Relaxed structures: Nb2C

In Nb2C, one Nb atom in 18 was replaced by Si, Ce or Er. All runs used one cell of 27 atoms, in which the atoms and the lattice relaxed.

Si substituting for Nb in Nb2C (P-31m), 1 in 18, relaxed in r2SCAN:
27
Lattice="-2.6737 4.66 4.9025 -2.6737 -4.66 4.9025 5.5155 0 4.995" pbc="T T T"
Nb 0.994 -1.521 3.64
Nb 0.994 1.521 3.64
Nb -1.754 -3.079 3.705
Nb -1.788 0 3.712
Nb -1.754 3.079 3.705
Nb 3.654 0 3.754
C 5.418 0 4.937
C 0.066 0 4.956
Nb -0.797 -1.667 6.108
Nb -0.797 1.667 6.108
Nb 1.923 0 6.179
C 0.14 -3.108 7.424
C -2.613 -1.542 7.361
C -2.613 1.542 7.361
C 0.14 3.108 7.424
C 2.831 -1.542 7.45
C 2.831 1.542 7.45
Nb 1.017 -1.543 8.68
Nb -1.822 0 8.659
Nb 1.017 1.543 8.68
C 0.063 0 9.915
Si -3.864 0 10.92
Nb 1.96 -3.07 11.12
Nb -0.764 -1.582 11.145
Nb 2.02 0 11.094
Nb -0.764 1.582 11.145
Nb 1.96 3.07 11.12

Si substituting for Nb in Nb2C (P-31m), 1 in 18, relaxed in PBEsol:
27
Lattice="-2.6634 4.624 4.8793 -2.6634 -4.624 4.8793 5.4428 0 4.9433" pbc="T T T"
Nb 0.962 -1.512 3.621
Nb 0.962 1.512 3.621
Nb -1.752 -3.063 3.692
Nb -1.788 0 3.682
Nb 3.616 0 3.719
Nb -1.752 3.063 3.692
C 0.042 0 4.918
C 5.385 0 4.92
Nb -0.823 -1.631 6.079
Nb 1.88 0 6.134
Nb -0.823 1.631 6.079
C 0.085 -3.117 7.344
C -2.62 -1.531 7.328
C -2.62 1.531 7.328
C 0.085 3.117 7.344
C 2.771 -1.539 7.386
C 2.771 1.539 7.386
Nb 0.969 -1.543 8.6
Nb -1.813 0 8.604
Nb 0.969 1.543 8.6
C 0.052 0 9.83
Si -3.745 0 10.93
Nb 1.901 -3.056 11.045
Nb 1.945 0 11.019
Nb 1.901 3.056 11.045
Nb -0.803 -1.559 11.061
Nb -0.803 1.559 11.061

Ce substituting for Nb in Nb2C (P-31m), 1 in 18, relaxed in r2SCAN:
27
Lattice="-2.6825 4.7378 4.9555 -2.6825 -4.7378 4.9555 5.546 0 5.0541" pbc="T T T"
Nb -1.815 -3.128 3.672
Nb -1.76 0 3.708
Nb -1.815 3.128 3.672
Nb 0.963 -1.643 3.793
Nb 3.622 0 3.79
Nb 0.963 1.643 3.793
C 0.084 0 4.988
C 5.407 0 4.953
Nb -0.832 -1.545 6.256
Nb 1.937 0 6.265
Nb -0.832 1.545 6.256
C -2.678 -1.58 7.429
C -2.678 1.58 7.429
C 2.846 -1.556 7.527
C 2.846 1.556 7.527
C 0.126 -3.059 7.561
C 0.126 3.059 7.561
Nb -1.675 0 8.612
Nb 1.053 -1.569 8.78
Nb 1.053 1.569 8.78
C 0.081 0 10.017
Ce -3.495 0 11.071
Nb 1.942 -3.118 11.218
Nb -0.752 -1.627 11.247
Nb 1.992 0 11.23
Nb -0.752 1.627 11.247
Nb 1.942 3.118 11.218

Ce substituting for Nb in Nb2C (P-31m), 1 in 18, relaxed in PBEsol:
27
Lattice="-2.66 4.6964 4.9227 -2.66 -4.6964 4.9227 5.5014 0 5.0216" pbc="T T T"
Nb -1.805 -3.103 3.645
Nb -1.805 3.103 3.645
Nb -1.742 0 3.685
Nb 0.955 -1.622 3.757
Nb 3.591 0 3.757
Nb 0.955 1.622 3.757
C 5.362 0 4.921
C 0.086 0 4.951
Nb -0.819 -1.529 6.222
Nb 1.915 0 6.228
Nb -0.819 1.529 6.222
C -2.653 -1.566 7.386
C -2.653 1.566 7.386
C 0.125 -3.036 7.505
C 2.825 -1.54 7.479
C 2.825 1.54 7.479
C 0.125 3.036 7.505
Nb -1.669 0 8.577
Nb 1.041 -1.549 8.717
Nb 1.041 1.549 8.717
C 0.088 0 9.954
Ce -3.457 0 10.984
Nb 1.931 -3.097 11.149
Nb 1.931 3.097 11.149
Nb -0.743 -1.613 11.177
Nb 1.972 0 11.164
Nb -0.743 1.613 11.177
